Relaxed surfaces of BeCO3 (P3121)

Miller indices refer to the conventional cell with roughly a = 4.2 Å, c = 7.5 Å. A slab's termination, or an adsorbate's site, needn't be the most stable one. Unless it was free, the lattice is the bulk crystal's, which may come from another functional.

A (01-12) slab (12 Be, 12 C and 36 O atoms), relaxed in r2SCAN+rVV10:
60
Lattice="4.3127 0 0 0 10.9286 0 0 0 24.034" pbc="T T F"
O 4.143 2.771 7.297
O 2.013 4.758 7.509
O 0.386 6.222 7.722
O 0.416 0.708 7.823
C 0.61 1.964 7.848
O 2.628 7.797 7.829
O 2.643 10.024 7.79
O 0.721 8.917 7.944
C 2.048 8.898 7.862
Be 4.17 10.251 7.89
Be 2.868 3.559 8.051
C 1.313 5.518 8.25
Be 4.087 7.47 8.384
O 1.709 2.35 8.511
O 3.657 3.988 9.364
O 1.533 5.597 9.524
O 3.987 7.335 10.077
Be 1.779 1.994 10.157
O 2.369 8.829 10.364
C 3.265 3.993 10.545
O 0.27 10.403 10.45
O 2.66 0.589 10.571
C 3.979 0.589 10.551
O 0.261 1.696 10.561
Be 0.581 6.041 10.689
C 3.299 8.132 10.875
O 2.334 3.249 10.985
Be 1.757 10.135 11.024
O 3.902 4.799 11.38
O 1.457 6.535 11.942
O 3.614 8.171 12.092
O 1.745 9.906 12.655
O 0.178 0.528 13.049
Be 3.914 4.57 13.01
C 1.143 6.573 13.159
Be 2.738 8.664 13.345
O 2.417 2.081 13.473
O 0.503 3.188 13.463
C 1.822 3.188 13.483
C 1.109 10.713 13.489
O 2.427 4.302 13.584
O 0.212 5.876 13.67
Be 3.936 1.783 13.877
O 1.831 7.37 13.957
O 3.689 9.109 14.51
O 1.501 10.717 14.67
O 3.865 1.427 15.523
Be 1.931 7.236 15.65
C 3.469 9.187 15.784
Be 0.712 0.218 15.983
Be 2.014 4.454 16.144
O 2.877 5.789 16.09
C 2.766 1.812 16.186
O 2.573 3.069 16.211
O 0.486 4.681 16.244
C 4.204 5.807 16.172
O 0.472 6.908 16.205
O 2.542 8.483 16.312
O 4.169 9.948 16.525
O 1.987 1.005 16.737

A (01-12) slab (12 Be, 12 C and 36 O atoms), relaxed in r2SCAN+rVV10:
60
Lattice="4.3127 0 0 0 10.9286 0 0 0 24.616" pbc="T T F"
O 1.649 1.757 6.71
C 1.279 1.543 7.832
O 1.704 4.653 7.773
O 0.28 6.313 7.995
O 2.568 10.103 8.111
Be 4.107 10.334 8.129
O 0.29 0.803 8.23
O 2.557 7.877 8.173
O 0.648 8.994 8.249
C 1.976 8.978 8.182
Be 2.527 3.576 8.476
C 1.164 5.556 8.499
Be 4.034 7.575 8.691
O 1.917 2.186 8.874
O 3.664 3.997 9.473
O 1.522 5.669 9.736
O 4.007 7.386 10.381
Be 1.843 1.941 10.479
C 3.341 3.994 10.698
O 2.408 8.879 10.735
C 4.055 0.61 10.947
O 0.333 1.719 10.944
Be 0.623 6.094 10.938
O 0.346 10.424 10.89
O 2.734 0.599 10.983
O 2.413 3.277 11.169
C 3.34 8.166 11.211
Be 1.83 10.177 11.438
O 4.002 4.783 11.521
O 1.514 6.538 12.189
O 3.671 8.167 12.427
O 1.846 9.922 13.095
Be 3.986 4.528 13.178
O 0.256 0.499 13.447
C 1.184 6.539 13.405
O 0.578 3.178 13.634
O 2.49 2.058 13.672
C 1.898 3.167 13.669
O 2.502 4.281 13.726
Be 2.78 8.611 13.678
O 0.252 5.826 13.881
C 1.185 10.712 13.918
Be 4 1.835 14.137
O 1.85 7.319 14.235
O 3.678 9.037 14.88
O 1.508 10.708 15.143
O 4.074 1.591 15.742
Be 1.878 7.13 15.925
Be 0.37 0.201 16.14
C 3.321 9.149 16.117
O 2.446 2.974 16.386
O 2.804 5.712 16.367
C 4.133 5.727 16.434
O 0.401 6.829 16.443
Be 1.95 4.371 16.487
O 0.412 4.602 16.505
O 2.437 8.392 16.621
C 3.436 2.234 16.784
O 3.86 10.052 16.843
O 3.805 2.02 17.906

A (10-12) slab (12 Be, 12 C and 36 O atoms), relaxed in r2SCAN+rVV10:
60
Lattice="4.3127 0 0 0 10.9286 0 0 0 24.4992" pbc="T T F"
O 4.061 1.648 6.858
O 2.417 3.722 6.993
Be 3.856 3.137 7.165
C 3.349 0.832 7.545
O 3.639 10.514 7.529
O 2.623 6.428 7.893
C 1.846 3.936 8.101
O 0.517 3.992 8.106
O 2.376 1.281 8.243
Be 3.065 9.47 8.496
O 3.793 8.171 8.646
C 3.419 6.934 8.651
O 2.451 4.041 9.201
Be 3.95 4.577 9.474
O 1.937 9.979 9.527
Be 1.821 0.744 9.601
O 4.047 6.186 9.615
O 0.311 1.2 9.793
C 1.24 9.162 10.319
O 1.589 7.963 10.394
O 0.24 3.892 10.795
C 4.037 1.328 10.902
O 2.715 1.35 10.906
Be 0.604 6.785 10.87
O 0.253 9.663 10.93
O 1.511 5.606 11.435
C 1.171 4.396 11.491
O 0.329 1.42 12.005
Be 1.819 1.949 12.201
O 3.992 7.425 12.174
O 1.835 3.609 12.325
Be 3.975 9.084 12.298
O 2.485 9.614 12.494
C 3.327 6.638 13.008
O 3.667 5.428 13.065
O 2.41 1.371 13.569
Be 2.76 4.249 13.629
O 0.558 9.684 13.594
C 1.88 9.706 13.597
O 2.397 7.142 13.704
O 3.745 3.071 14.105
C 3.396 1.872 14.18
O 2.468 9.834 14.706
O 1.891 4.848 14.885
Be 3.978 10.29 14.898
O 4.094 1.055 14.972
Be 1.794 6.457 15.026
O 0.295 6.993 15.298
C 1.262 4.1 15.848
O 1.636 2.863 15.853
Be 0.909 1.563 16.003
O 0.22 9.753 16.256
O 2.674 7.042 16.393
C 4.002 7.098 16.398
O 0.467 4.606 16.606
O 1.483 0.52 16.97
C 1.193 10.202 16.954
Be 1.7 7.897 17.334
O 0.26 7.312 17.506
O 1.905 9.386 17.641

A (01-12) slab (18 Be, 18 C and 54 O atoms), relaxed in r2SCAN+rVV10 with the first 32 atoms held:
90
Lattice="4.3127 0 0 0 10.9286 0 0 0 29.4866" pbc="T T F"
O 1.552 6.527 11.872
O 3.708 8.179 12.163
O 1.866 9.943 12.839
Be 3.997 4.509 12.87
C 1.203 6.53 13.084
O 0.26 0.499 13.216
O 2.501 2.052 13.401
O 0.581 3.165 13.38
C 1.906 3.165 13.38
O 2.501 4.277 13.36
Be 2.788 8.629 13.38
O 0.26 5.83 13.545
C 1.203 10.728 13.676
Be 3.997 1.821 13.89
O 1.866 7.315 13.922
O 3.708 9.079 14.598
O 1.552 10.732 14.889
O 4.022 1.568 15.565
Be 1.841 7.062 15.597
C 3.36 9.083 15.81
O 2.417 3.052 15.942
Be 0.631 0.253 16.106
O 0.344 4.605 16.127
O 2.737 5.718 16.106
C 4.062 5.718 16.106
O 0.344 6.83 16.086
O 2.417 8.383 16.271
C 3.36 2.352 16.403
Be 1.841 4.373 16.616
O 4.022 9.867 16.648
O 1.552 0.704 17.324
O 3.708 2.356 17.615
O 4.163 2.729 7.217
O 1.987 4.757 7.432
O 0.378 6.247 7.701
C 0.615 1.949 7.823
O 2.617 10.032 7.79
O 0.392 0.697 7.9
O 2.612 7.809 7.9
C 2.028 8.907 7.899
Be 4.142 10.25 7.883
Be 2.867 3.557 7.961
O 0.7 8.925 7.982
C 1.32 5.531 8.192
Be 4.087 7.478 8.416
O 1.727 2.342 8.458
O 3.705 3.996 9.235
O 1.587 5.616 9.454
Be 1.844 1.985 10.122
O 4.033 7.36 10.117
C 3.343 3.991 10.426
O 2.44 8.869 10.468
O 2.735 0.6 10.621
C 4.057 0.602 10.628
O 0.338 1.71 10.58
Be 0.659 6.038 10.641
O 0.349 10.416 10.627
O 2.416 3.255 10.877
C 3.373 8.151 10.943
Be 1.845 10.175 11.161
O 4.006 4.776 11.254
O 1.85 4.106 18.232
Be 4.001 9.636 18.325
C 1.217 0.732 18.544
O 0.259 5.627 18.61
Be 2.815 2.845 18.845
O 2.494 7.173 18.907
O 0.578 8.282 18.865
C 1.9 8.28 18.859
O 2.506 9.395 18.859
O 0.283 0.013 19.019
C 1.186 4.891 19.061
O 1.877 1.522 19.37
Be 4 6.897 19.365
O 3.743 3.266 20.032
O 1.548 4.887 20.252
O 3.883 6.54 21.029
Be 1.931 1.404 21.071
C 3.476 3.352 21.295
Be 0.71 5.325 21.526
O 2.857 10.886 21.504
O 0.456 1.073 21.586
O 2.548 8.185 21.587
Be 1.985 9.561 21.604
C 4.184 10.904 21.588
C 2.772 6.933 21.664
O 0.461 9.779 21.696
O 2.535 2.636 21.785
O 4.143 4.125 22.054
O 2.007 6.153 22.269
